Relaxed structures from a DFT study of these cases:
- an SnS-type monolayer of SnS in its polar form
- an SnS-type monolayer of SnS at the transition state of uniform polarization reversal

They can include metastable forms, forms that only their symmetry keeps from distorting, and reference structures, such as a clean host or a free molecule. Many lattices were held, and may come from another functional.

A free-standing sheet (2 S and 2 Sn atoms), relaxed in r2SCAN+rVV10 with the lattice free:
4
Lattice="4.3359 0 0 0 3.9647 0 0 0 17" pbc="T T F"
Sn 2.579 1.982 7.016
S 4.319 0 7.45
S 2.151 1.982 9.55
Sn 0.411 0 9.984

A free-standing sheet (2 S and 2 Sn atoms), relaxed in r2SCAN+rVV10:
4
Lattice="4.3359 0 0 0 3.9647 0 0 0 17" pbc="T T F"
Sn 2.365 1.982 7.085
S 0.197 0 7.382
S 2.365 1.982 9.618
Sn 0.197 0 9.915

A free-standing sheet (2 S and 2 Sn atoms), relaxed in r2SCAN+rVV10:
4
Lattice="4.3359 0 0 0 3.9647 0 0 0 17" pbc="T T F"
Sn 2.578 1.983 6.995
S 4.319 0 7.429
S 2.152 1.983 9.529
Sn 0.412 3.964 9.964

A free-standing sheet (2 S and 2 Sn atoms), relaxed in r2SCAN+rVV10:
4
Lattice="4.3359 0 0 0 3.9647 0 0 0 17" pbc="T T F"
Sn 2.365 2.103 7.066
S 0.197 3.844 7.404
S 2.365 1.862 9.596
Sn 0.197 0.12 9.934

A free-standing sheet (2 S and 2 Sn atoms), relaxed in r2SCAN+rVV10:
4
Lattice="4.3359 0 0 0 3.9647 0 0 0 17" pbc="T T F"
Sn 2.018 1.982 7.009
S 0.214 0 7.446
S 2.348 1.982 9.554
Sn 0.544 0 9.991

A free-standing sheet (2 S and 2 Sn atoms), relaxed in r2SCAN+rVV10 while held at one point of the path of reversal:
4
Lattice="4.3359 0 0 0 3.9647 0 0 0 17" pbc="T T F"
Sn 2.018 1.981 6.988
S 0.215 0.001 7.425
S 2.347 1.983 9.533
Sn 0.544 0.001 9.971

A free-standing sheet (2 S and 2 Sn atoms), relaxed in PBEsol with the lattice free:
4
Lattice="4.0879 0 0 0 4.0447 0 0 0 17" pbc="T T F"
Sn 2.303 2.022 7.084
S 0.113 0 7.363
S 2.157 2.022 9.637
Sn 0.259 0 9.916

A free-standing sheet (2 S and 2 Sn atoms), relaxed in PBEsol:
4
Lattice="4.0879 0 0 0 4.0447 0 0 0 17" pbc="T T F"
Sn 2.303 2.018 7.062
S 0.114 0.002 7.342
S 2.157 2.024 9.617
Sn 0.257 0 9.896

A free-standing sheet (2 S and 2 Sn atoms), relaxed in PBEsol:
4
Lattice="4.0879 0 0 0 4.0447 0 0 0 17" pbc="T T F"
Sn 2.23 2.022 7.094
S 0.186 0 7.352
S 2.23 2.022 9.648
Sn 0.186 0 9.906

A free-standing sheet (2 S and 2 Sn atoms), relaxed in PBEsol while held at one point of the path of reversal:
4
Lattice="4.0879 0 0 0 4.0447 0 0 0 17" pbc="T T F"
Sn 2.231 2.057 7.072
S 0.186 4.007 7.332
S 2.23 1.985 9.626
Sn 0.184 0.04 9.886

A free-standing sheet (2 S and 2 Sn atoms), relaxed in LDA with the lattice free:
4
Lattice="4.0279 0 0 0 4.0012 0 0 0 17" pbc="T T F"
Sn 2.255 2.001 7.06
S 0.126 0 7.399
S 2.14 2.001 9.601
Sn 0.241 0 9.94

A free-standing sheet (2 S and 2 Sn atoms), relaxed in LDA:
4
Lattice="4.0279 0 0 0 4.0012 0 0 0 17" pbc="T T F"
Sn 2.253 1.994 7.039
S 0.127 0.004 7.379
S 2.141 2.004 9.58
Sn 0.239 4 9.919

A free-standing sheet (2 S and 2 Sn atoms), relaxed in LDA:
4
Lattice="4.0279 0 0 0 4.0012 0 0 0 17" pbc="T T F"
Sn 2.197 2.001 7.068
S 0.183 0 7.391
S 2.197 2.001 9.609
Sn 0.183 0 9.932

A free-standing sheet (2 S and 2 Sn atoms), relaxed in LDA while held at one point of the path of reversal:
4
Lattice="4.0279 0 0 0 4.0012 0 0 0 17" pbc="T T F"
Sn 2.198 2.027 7.046
S 0.183 3.974 7.371
S 2.197 1.974 9.587
Sn 0.183 0.029 9.912
